Relaxed structures from a DFT study of Cu on Ti's site at the coherent twin boundary through the cations on (111) in TiN (Fm-3m)

They can include metastable forms and reference structures, such as a clean host or a free molecule. Learned potentials proposed many of the starting structures, and made any amorphous part.

A guest at one site (CuN126Ti125), relaxed in r2SCAN:
252
Lattice="8.9782 0 0 -4.4891 7.7754 0 0 0 34.3876" pbc="T T T"
Ti 1.496 0.864 1.149
Ti 5.985 3.456 1.146
Ti 1.496 6.048 1.134
Ti 4.489 0.865 1.153
Ti 7.482 0.865 1.153
Ti -0.001 3.455 1.153
Ti 2.994 3.455 1.153
Ti -1.497 6.047 1.153
Ti 4.49 6.047 1.153
N 0 1.728 2.37
N 2.992 1.728 2.37
N 5.985 1.729 2.367
N -1.498 4.319 2.367
N 1.496 4.316 2.365
N 4.49 4.319 2.367
N -2.993 6.912 2.37
N -0.004 6.914 2.365
N 2.996 6.914 2.365
Ti 0.008 0.005 3.592
Ti 2.985 0.005 3.592
Ti 1.496 2.582 3.592
Ti 4.493 2.594 3.586
Ti 7.478 2.594 3.586
Ti 0.006 5.187 3.576
Ti 2.987 5.187 3.576
Ti 5.985 5.179 3.586
Ti 1.496 7.769 3.576
N 1.496 0.864 4.83
N 4.488 0.867 4.818
N 7.483 0.867 4.818
N -0.002 3.453 4.818
N 2.995 3.453 4.818
N 5.985 3.456 4.823
N -1.5 6.047 4.818
N 1.496 6.048 4.783
N 4.493 6.047 4.818
Ti 5.985 1.732 6.039
Ti -1.5 4.318 6.039
Ti 1.496 4.346 6.014
Ti 4.493 4.318 6.039
Ti 0.023 6.898 6.014
Ti 2.97 6.898 6.014
Ti 0.019 1.717 6.071
Ti 2.974 1.717 6.071
Ti -2.993 6.933 6.071
N -1.487 2.586 7.237
N 4.48 2.586 7.237
N 1.496 2.661 7.197
N -2.993 5.194 7.237
N 0.002 5.185 7.227
N 2.991 5.185 7.227
N -1.436 7.741 7.197
N 4.429 7.741 7.197
N 1.496 7.773 7.227
Ti 4.496 0.836 8.524
Ti 7.475 0.836 8.524
Cu 1.496 0.864 8.524
Ti 0.021 3.476 8.524
Ti 2.972 3.476 8.524
Ti 5.985 3.456 8.524
Ti 1.496 6.048 8.524
Ti -1.468 6.055 8.524
Ti 4.461 6.055 8.524
N -1.487 2.586 9.811
N 4.48 2.586 9.811
N -2.993 5.194 9.811
N 0.002 5.185 9.822
N 2.991 5.185 9.822
N 1.496 7.773 9.822
N 1.496 2.661 9.852
N -1.436 7.741 9.852
N 4.429 7.741 9.852
Ti 0.019 1.717 10.977
Ti 2.974 1.717 10.977
Ti 5.985 1.732 11.01
Ti -1.5 4.318 11.01
Ti 1.496 4.346 11.034
Ti 4.493 4.318 11.01
Ti -2.993 6.933 10.977
Ti 0.023 6.898 11.034
Ti 2.97 6.898 11.034
N 1.496 0.864 12.219
N 4.488 0.867 12.23
N 7.483 0.867 12.23
N -0.002 3.453 12.23
N 2.995 3.453 12.23
N 5.985 3.456 12.226
N -1.5 6.047 12.23
N 4.493 6.047 12.23
N 1.496 6.048 12.265
Ti 0.008 0.005 13.457
Ti 2.985 0.005 13.457
Ti 1.496 2.582 13.457
Ti 4.493 2.594 13.463
Ti 7.478 2.594 13.463
Ti 0.006 5.187 13.472
Ti 2.987 5.187 13.472
Ti 5.985 5.179 13.463
Ti 1.496 7.769 13.472
N 0 1.728 14.678
N 2.992 1.728 14.678
N 5.985 1.729 14.682
N -1.498 4.319 14.682
N 1.496 4.316 14.684
N 4.49 4.319 14.682
N -2.993 6.912 14.678
N -0.004 6.914 14.684
N 2.996 6.914 14.684
Ti 1.496 0.864 15.9
Ti 4.489 0.865 15.896
Ti 7.482 0.865 15.896
Ti -0.001 3.455 15.896
Ti 2.994 3.455 15.896
Ti 5.985 3.456 15.903
Ti -1.497 6.047 15.896
Ti 1.496 6.048 15.915
Ti 4.49 6.047 15.896
N 0 0 17.121
N 2.993 0 17.121
N 5.985 0.002 17.123
N -1.496 2.591 17.122
N 1.496 2.592 17.121
N 4.488 2.591 17.122
N -2.993 5.184 17.122
N -0.002 5.183 17.123
N 2.994 5.183 17.123
Ti 0 1.728 18.347
Ti 2.993 1.728 18.347
Ti 5.985 1.726 18.345
Ti -1.494 4.321 18.345
Ti 1.496 4.319 18.347
Ti 4.487 4.321 18.345
Ti -2.993 6.911 18.347
Ti -0.001 6.912 18.347
Ti 2.993 6.912 18.347
N 1.496 0.864 19.562
N 4.489 0.864 19.564
N 7.482 0.864 19.564
N 0 3.456 19.564
N 2.993 3.456 19.564
N 5.985 3.456 19.561
N -1.496 6.048 19.564
N 1.496 6.048 19.562
N 4.489 6.048 19.564
Ti 0.001 0 20.777
Ti 2.992 0 20.777
Ti 5.985 0 20.778
Ti -1.497 2.592 20.778
Ti 1.496 2.591 20.777
Ti 4.489 2.592 20.778
Ti -2.993 5.183 20.778
Ti 0 5.184 20.778
Ti 2.993 5.184 20.778
N 0 1.728 22.015
N 2.992 1.728 22.015
N 5.985 1.728 22.015
N -1.496 4.32 22.015
N 1.496 4.32 22.015
N 4.489 4.32 22.015
N -2.993 6.912 22.015
N 0 6.911 22.015
N 2.993 6.911 22.015
Ti 1.496 0.864 23.235
Ti 4.489 0.864 23.235
Ti 7.482 0.864 23.235
Ti 0 3.456 23.235
Ti 2.993 3.456 23.235
Ti 5.985 3.456 23.234
Ti -1.496 6.047 23.235
Ti 1.496 6.048 23.236
Ti 4.489 6.047 23.235
N 0 0 24.424
N 2.993 0 24.424
N 5.985 0 24.424
N -1.497 2.592 24.424
N 1.496 2.592 24.424
N 4.489 2.592 24.424
N -2.993 5.183 24.424
N 0 5.184 24.424
N 2.993 5.184 24.424
Ti 0 1.728 25.718
Ti 2.993 1.728 25.718
Ti 5.985 1.728 25.718
Ti -1.496 4.32 25.718
Ti 1.496 4.319 25.718
Ti 4.489 4.32 25.718
Ti -2.993 6.911 25.718
Ti 0 6.912 25.718
Ti 2.993 6.912 25.718
N 0 0 27.012
N 2.993 0 27.012
N 5.985 0 27.012
N -1.497 2.592 27.012
N 1.496 2.592 27.012
N 4.489 2.592 27.012
N -2.993 5.183 27.012
N 0 5.184 27.012
N 2.993 5.184 27.012
Ti 1.496 0.864 28.201
Ti 4.489 0.864 28.201
Ti 7.482 0.864 28.201
Ti 0 3.456 28.201
Ti 2.993 3.456 28.201
Ti 5.985 3.456 28.202
Ti -1.496 6.047 28.201
Ti 1.496 6.048 28.2
Ti 4.489 6.047 28.201
N 0 1.728 29.421
N 2.992 1.728 29.421
N 5.985 1.728 29.421
N -1.496 4.32 29.421
N 1.496 4.32 29.421
N 4.489 4.32 29.421
N -2.993 6.912 29.421
N 0 6.911 29.421
N 2.993 6.911 29.421
Ti 0.001 0 30.659
Ti 2.992 0 30.659
Ti 5.985 0 30.658
Ti -1.497 2.592 30.658
Ti 1.496 2.591 30.659
Ti 4.489 2.592 30.658
Ti -2.993 5.183 30.658
Ti 0 5.184 30.658
Ti 2.993 5.184 30.658
N 1.496 0.864 31.874
N 4.489 0.864 31.872
N 7.482 0.864 31.872
N 0 3.456 31.872
N 2.993 3.456 31.872
N 5.985 3.456 31.875
N -1.496 6.048 31.872
N 1.496 6.048 31.874
N 4.489 6.048 31.872
Ti 0 1.728 33.089
Ti 2.993 1.728 33.089
Ti 5.985 1.726 33.091
Ti -1.494 4.321 33.091
Ti 1.496 4.319 33.089
Ti 4.487 4.321 33.091
Ti -2.993 6.911 33.089
Ti -0.001 6.912 33.089
Ti 2.993 6.912 33.089
N 0 0 34.315
N 2.993 0 34.315
N 5.985 0.002 34.313
N -1.496 2.591 34.314
N 1.496 2.592 34.315
N 4.488 2.591 34.314
N -2.993 5.184 34.314
N -0.002 5.183 34.313
N 2.994 5.183 34.313

A guest at one site (CuN126Ti125), relaxed in r2SCAN:
252
Lattice="8.9782 0 0 -4.4891 7.7754 0 0 0 34.3876" pbc="T T T"
Ti 1.501 0.866 1.155
Ti 4.485 0.866 1.155
Ti 7.482 0.856 1.151
Ti -0.002 3.457 1.153
Ti 2.993 3.451 1.155
Ti 5.988 3.457 1.153
Ti -1.496 6.045 1.153
Ti 1.503 6.052 1.151
Ti 4.482 6.052 1.151
N 2.993 6.911 2.338
N 0.002 1.732 2.371
N 2.993 1.728 2.375
N 5.983 1.732 2.371
N -1.496 4.32 2.376
N 1.494 4.315 2.371
N 4.492 4.315 2.371
N -2.988 6.911 2.371
N -0.005 6.911 2.371
Ti 2.993 5.216 3.546
Ti 1.525 7.759 3.546
Ti 4.461 7.759 3.546
Ti 2.993 0.02 3.61
Ti 1.514 2.582 3.61
Ti 4.472 2.582 3.61
Ti 7.482 2.59 3.59
Ti 0.002 5.185 3.59
Ti 5.984 5.185 3.59
N 1.44 0.831 4.771
N 4.546 0.831 4.771
N 7.482 0.861 4.818
N 0.002 3.454 4.827
N 2.993 3.521 4.771
N 5.983 3.454 4.827
N -1.496 6.05 4.827
N 1.499 6.049 4.818
N 4.486 6.049 4.818
Ti 2.993 6.911 6.025
Ti 0.04 1.735 6.054
Cu 2.993 1.728 6.074
Ti 5.945 1.735 6.054
Ti -1.496 4.32 6.062
Ti 1.51 4.281 6.054
Ti 4.475 4.281 6.054
Ti -2.967 6.943 6.054
Ti -0.026 6.943 6.054
N 0.004 0.002 7.23
N 5.981 0.002 7.23
N 7.482 2.583 7.227
N 0.008 5.188 7.227
N 2.993 5.179 7.23
N 5.978 5.188 7.227
N 1.451 2.618 7.258
N 4.534 2.618 7.258
N -1.496 7.723 7.258
Ti 1.508 0.871 8.512
Ti 4.477 0.871 8.512
Ti 7.482 0.856 8.52
Ti 2.993 3.442 8.512
Ti -0.022 3.468 8.548
Ti 6.007 3.468 8.548
Ti -1.496 6.022 8.548
Ti 1.504 6.052 8.52
Ti 4.482 6.052 8.52
N 0.003 0.002 9.82
N 5.983 0.002 9.82
N 1.492 2.595 9.821
N 4.494 2.595 9.821
N 7.482 2.589 9.824
N 0.003 5.185 9.824
N 2.993 5.18 9.82
N 5.983 5.185 9.824
N -1.496 7.77 9.821
Ti 0 1.726 10.994
Ti 2.993 1.728 11.009
Ti 5.985 1.726 10.994
Ti -1.496 4.32 11.03
Ti 1.498 4.32 10.994
Ti 4.488 4.32 10.994
Ti -2.994 6.912 10.994
Ti 0.001 6.912 10.994
Ti 2.993 6.911 11.017
N 1.495 0.863 12.227
N 4.49 0.863 12.227
N 7.482 0.865 12.227
N 0.002 3.455 12.228
N 2.993 3.457 12.227
N 5.984 3.455 12.228
N -1.496 6.05 12.228
N 1.496 6.047 12.227
N 4.49 6.047 12.227
Ti 0.003 0.002 13.468
Ti 5.983 0.002 13.468
Ti 1.493 2.594 13.466
Ti 4.493 2.594 13.466
Ti 7.482 2.586 13.471
Ti 0.005 5.187 13.471
Ti 2.993 5.18 13.468
Ti 5.98 5.187 13.471
Ti -1.496 7.771 13.466
N 0.001 1.728 14.681
N 2.993 1.728 14.676
N 5.985 1.728 14.681
N -1.496 4.32 14.677
N 1.497 4.319 14.681
N 4.489 4.319 14.681
N -2.992 6.912 14.681
N 0 6.912 14.681
N 2.993 6.911 14.677
Ti 1.496 0.863 15.894
Ti 4.49 0.863 15.894
Ti 7.482 0.864 15.895
Ti 0 3.456 15.896
Ti 2.993 3.457 15.894
Ti 5.985 3.456 15.896
Ti -1.496 6.048 15.896
Ti 1.496 6.047 15.895
Ti 4.49 6.047 15.895
N 0 0 17.121
N 2.993 0.001 17.121
N 5.986 0 17.121
N -1.496 2.592 17.121
N 1.497 2.591 17.121
N 4.489 2.591 17.121
N -2.992 5.183 17.121
N 0 5.183 17.121
N 2.993 5.184 17.121
Ti 0 1.728 18.347
Ti 2.993 1.728 18.347
Ti 5.985 1.728 18.347
Ti -1.496 4.32 18.347
Ti 1.496 4.32 18.347
Ti 4.489 4.32 18.347
Ti -2.993 6.912 18.347
Ti 0 6.912 18.347
Ti 2.993 6.911 18.347
N 1.496 0.864 19.562
N 4.489 0.864 19.562
N 7.482 0.864 19.562
N 0 3.456 19.562
N 2.993 3.456 19.562
N 5.986 3.456 19.562
N -1.496 6.047 19.562
N 1.496 6.048 19.562
N 4.489 6.048 19.562
Ti 0 0 20.776
Ti 2.993 0.001 20.775
Ti 5.986 0 20.776
Ti -1.496 2.592 20.776
Ti 1.497 2.591 20.775
Ti 4.488 2.591 20.775
Ti -2.993 5.184 20.776
Ti 0 5.184 20.776
Ti 2.993 5.184 20.776
N 0 1.728 22.015
N 2.993 1.728 22.016
N 5.985 1.728 22.015
N -1.496 4.32 22.015
N 1.496 4.32 22.015
N 4.489 4.32 22.015
N -2.993 6.911 22.015
N 0 6.911 22.015
N 2.993 6.911 22.015
Ti 1.497 0.864 23.235
Ti 4.489 0.864 23.235
Ti 7.482 0.864 23.235
Ti 0 3.456 23.235
Ti 2.993 3.456 23.235
Ti 5.986 3.456 23.235
Ti -1.496 6.047 23.235
Ti 1.497 6.048 23.235
Ti 4.489 6.048 23.235
N 0 0 24.424
N 2.993 0 24.423
N 5.986 0 24.424
N -1.496 2.592 24.424
N 1.496 2.592 24.423
N 4.489 2.592 24.423
N -2.992 5.183 24.424
N 0 5.183 24.424
N 2.993 5.184 24.424
Ti 0 1.728 25.718
Ti 2.993 1.728 25.718
Ti 5.985 1.728 25.718
Ti -1.496 4.32 25.718
Ti 1.496 4.319 25.718
Ti 4.489 4.319 25.718
Ti -2.992 6.911 25.718
Ti 0 6.911 25.718
Ti 2.993 6.911 25.718
N 0 0 27.012
N 2.993 0 27.012
N 5.985 0 27.012
N -1.496 2.592 27.012
N 1.497 2.592 27.012
N 4.489 2.592 27.012
N -2.993 5.184 27.012
N 0 5.184 27.012
N 2.993 5.183 27.012
Ti 1.496 0.864 28.201
Ti 4.49 0.864 28.201
Ti 7.482 0.864 28.2
Ti 0.002 3.455 28.199
Ti 2.993 3.456 28.201
Ti 5.984 3.455 28.199
Ti -1.496 6.049 28.199
Ti 1.496 6.048 28.2
Ti 4.489 6.048 28.2
N 0 1.729 29.42
N 2.993 1.728 29.42
N 5.986 1.729 29.42
N -1.496 4.32 29.421
N 1.496 4.319 29.42
N 4.49 4.319 29.42
N -2.992 6.911 29.42
N -0.001 6.911 29.42
N 2.993 6.911 29.422
Ti 0.002 0.001 30.657
Ti 2.993 0 30.661
Ti 5.984 0.001 30.657
Ti 1.496 2.592 30.661
Ti 4.489 2.592 30.661
Ti 7.482 2.588 30.663
Ti 0.003 5.185 30.663
Ti 2.993 5.182 30.657
Ti 5.982 5.185 30.663
N 1.495 0.863 31.874
N 4.49 0.863 31.874
N 7.482 0.865 31.874
N 0 3.455 31.872
N 2.993 3.457 31.874
N 5.985 3.455 31.872
N -1.496 6.048 31.872
N 1.496 6.047 31.874
N 4.49 6.047 31.874
Ti 0.001 1.733 33.091
Ti 2.993 1.728 33.093
Ti 5.984 1.733 33.091
Ti -1.496 4.32 33.082
Ti 1.493 4.316 33.091
Ti 4.493 4.316 33.091
Ti -2.988 6.91 33.091
Ti -0.005 6.91 33.091
Ti 2.993 6.911 33.075
N 0.003 0.002 34.308
N 2.993 0 34.317
N 5.983 0.002 34.308
N -1.496 2.592 34.314
N 1.496 2.592 34.317
N 4.489 2.592 34.317
N -2.992 5.183 34.314
N 0 5.183 34.314
N 2.993 5.181 34.308

A guest at one site (CuN126Ti125), relaxed in r2SCAN:
252
Lattice="8.9782 0 0 -4.4891 7.7754 0 0 0 34.3876" pbc="T T T"
Ti 0 3.491 1.118
Ti -1.466 6.03 1.118
Ti 1.466 6.03 1.118
Ti 1.478 0.853 1.18
Ti 4.489 0.869 1.155
Ti 7.5 0.853 1.18
Ti 2.997 3.453 1.155
Ti 5.981 3.453 1.155
Ti 4.489 6.069 1.18
N 0 1.767 2.332
N -2.959 6.892 2.332
N 2.959 6.892 2.332
N 2.993 1.728 2.37
N 5.985 1.728 2.37
N -1.499 4.318 2.368
N 1.499 4.318 2.368
N 4.489 4.319 2.37
N 0 6.914 2.368
Ti -1.477 2.569 3.568
Ti 1.477 2.569 3.568
Ti 4.489 2.592 3.599
Ti -3.003 5.212 3.568
Ti 0 5.184 3.582
Ti 3.003 5.212 3.568
Ti -1.526 7.77 3.568
Ti 1.526 7.77 3.568
Cu 0 0 3.807
N 4.489 0.867 4.823
N 0 3.453 4.814
N 2.995 3.454 4.823
N 5.983 3.454 4.823
N -1.498 6.049 4.814
N 1.498 6.049 4.814
N 1.559 0.9 4.854
N 7.419 0.9 4.854
N 4.489 5.975 4.854
Ti 0 1.727 6.025
Ti -1.497 4.319 6.028
Ti 1.497 4.319 6.028
Ti -2.994 6.912 6.025
Ti 0 6.912 6.028
Ti 2.994 6.912 6.025
Ti 3.007 1.736 6.091
Ti 5.971 1.736 6.091
Ti 4.489 4.303 6.091
N 0 0 7.221
N -1.492 2.592 7.227
N 1.492 2.592 7.227
N -2.991 5.187 7.227
N 0 5.184 7.221
N 2.991 5.187 7.227
N -1.498 7.772 7.227
N 1.498 7.772 7.227
N 4.489 2.592 7.258
Ti 1.493 0.862 8.522
Ti 4.489 0.857 8.525
Ti 7.486 0.862 8.522
Ti 0 3.457 8.519
Ti 2.987 3.459 8.525
Ti 5.991 3.459 8.525
Ti -1.495 6.047 8.519
Ti 1.495 6.047 8.519
Ti 4.489 6.052 8.522
N 0 0 9.815
N 2.99 0.001 9.817
N 5.988 0.001 9.817
N 1.496 2.589 9.817
N 4.489 2.592 9.827
N 7.482 2.589 9.817
N 0 5.184 9.814
N 2.995 5.185 9.817
N 5.983 5.185 9.817
Ti 0 1.728 11.009
Ti 2.992 1.728 11.014
Ti 5.986 1.728 11.014
Ti -1.495 4.32 11.01
Ti 1.495 4.32 11.01
Ti 4.489 4.32 11.014
Ti -2.992 6.911 11.009
Ti 0 6.91 11.01
Ti 2.992 6.911 11.009
N 1.496 0.864 12.228
N 4.489 0.864 12.228
N 7.482 0.864 12.228
N 0 3.455 12.226
N 2.992 3.456 12.228
N 5.986 3.456 12.228
N -1.497 6.048 12.226
N 1.497 6.048 12.226
N 4.489 6.048 12.228
Ti 0 0 13.464
Ti 2.993 0 13.465
Ti 5.985 0 13.465
Ti -1.496 2.592 13.465
Ti 1.496 2.592 13.465
Ti 4.489 2.592 13.465
Ti -2.992 5.183 13.465
Ti 0 5.184 13.464
Ti 2.992 5.183 13.465
N 0 1.728 14.68
N 2.993 1.728 14.68
N 5.986 1.728 14.68
N -1.496 4.32 14.68
N 1.496 4.32 14.68
N 4.489 4.32 14.68
N -2.993 6.911 14.68
N 0 6.911 14.68
N 2.993 6.911 14.68
Ti 1.496 0.864 15.897
Ti 4.489 0.864 15.897
Ti 7.482 0.864 15.897
Ti 0 3.456 15.897
Ti 2.993 3.456 15.897
Ti 5.985 3.456 15.897
Ti -1.496 6.047 15.897
Ti 1.496 6.047 15.897
Ti 4.489 6.048 15.897
N 0 0 17.121
N 2.993 0 17.121
N 5.985 0 17.121
N -1.497 2.592 17.121
N 1.497 2.592 17.121
N 4.489 2.592 17.121
N -2.993 5.183 17.121
N 0 5.184 17.121
N 2.993 5.183 17.121
Ti 0 1.728 18.345
Ti 2.993 1.728 18.346
Ti 5.986 1.728 18.346
Ti -1.496 4.32 18.345
Ti 1.496 4.32 18.345
Ti 4.489 4.32 18.346
Ti -2.993 6.911 18.345
Ti 0 6.911 18.345
Ti 2.993 6.911 18.345
N 1.496 0.864 19.562
N 4.489 0.864 19.562
N 7.482 0.864 19.562
N 0 3.456 19.562
N 2.993 3.456 19.562
N 5.985 3.456 19.562
N -1.496 6.048 19.562
N 1.496 6.048 19.562
N 4.489 6.048 19.562
Ti 0 0 20.777
Ti 2.993 0 20.776
Ti 5.985 0 20.776
Ti -1.496 2.592 20.776
Ti 1.496 2.592 20.776
Ti 4.489 2.592 20.777
Ti -2.993 5.183 20.776
Ti 0 5.184 20.777
Ti 2.993 5.183 20.776
N 0 1.728 22.014
N 2.993 1.728 22.014
N 5.986 1.728 22.014
N -1.497 4.32 22.014
N 1.497 4.32 22.014
N 4.489 4.32 22.014
N -2.993 6.911 22.014
N 0 6.912 22.014
N 2.993 6.911 22.014
Ti 1.496 0.864 23.234
Ti 4.489 0.864 23.235
Ti 7.482 0.864 23.234
Ti 0 3.456 23.234
Ti 2.993 3.456 23.235
Ti 5.985 3.456 23.235
Ti -1.496 6.047 23.234
Ti 1.496 6.047 23.234
Ti 4.489 6.048 23.234
N 0 0 24.422
N 2.993 0 24.423
N 5.986 0 24.423
N -1.496 2.592 24.423
N 1.496 2.592 24.423
N 4.489 2.592 24.424
N -2.993 5.184 24.423
N 0 5.184 24.423
N 2.993 5.184 24.423
Ti 0 1.728 25.716
Ti 2.993 1.728 25.717
Ti 5.985 1.728 25.717
Ti -1.497 4.32 25.717
Ti 1.497 4.32 25.717
Ti 4.489 4.32 25.717
Ti -2.993 6.912 25.716
Ti 0 6.912 25.717
Ti 2.993 6.912 25.716
N 0 0 27.011
N 2.993 0 27.011
N 5.986 0 27.011
N -1.497 2.591 27.011
N 1.497 2.591 27.011
N 4.489 2.592 27.013
N -2.993 5.184 27.011
N 0 5.184 27.013
N 2.993 5.184 27.011
Ti 1.497 0.864 28.201
Ti 4.489 0.863 28.204
Ti 7.481 0.864 28.201
Ti 0 3.456 28.196
Ti 2.992 3.456 28.204
Ti 5.986 3.456 28.204
Ti -1.496 6.048 28.196
Ti 1.496 6.048 28.196
Ti 4.489 6.047 28.201
N 0 1.729 29.42
N 2.993 1.728 29.418
N 5.986 1.728 29.418
N -1.497 4.319 29.419
N 1.497 4.319 29.419
N 4.489 4.32 29.418
N -2.992 6.911 29.42
N 0 6.912 29.419
N 2.992 6.911 29.42
Ti 0 0 30.664
Ti 2.991 0.004 30.658
Ti 5.988 0.004 30.658
Ti 1.499 2.588 30.658
Ti 4.489 2.592 30.654
Ti 7.479 2.588 30.658
Ti 0 5.184 30.651
Ti 2.997 5.183 30.658
Ti 5.981 5.183 30.658
N 1.497 0.864 31.874
N 4.489 0.863 31.872
N 7.481 0.864 31.874
N 0 3.453 31.869
N 2.992 3.456 31.872
N 5.987 3.456 31.872
N -1.499 6.049 31.869
N 1.499 6.049 31.869
N 4.489 6.047 31.874
Ti 0 1.727 33.084
Ti 2.992 1.728 33.092
Ti 5.986 1.728 33.092
Ti -1.493 4.322 33.088
Ti 1.493 4.322 33.088
Ti 4.489 4.32 33.092
Ti -2.994 6.912 33.084
Ti 0 6.908 33.088
Ti 2.994 6.912 33.084
N 0 0 34.313
N 2.991 0.001 34.315
N 5.988 0.001 34.315
N 1.496 2.589 34.315
N 4.489 2.592 34.313
N 7.482 2.589 34.315
N 0 5.184 34.274
N 2.995 5.185 34.315
N 5.983 5.185 34.315
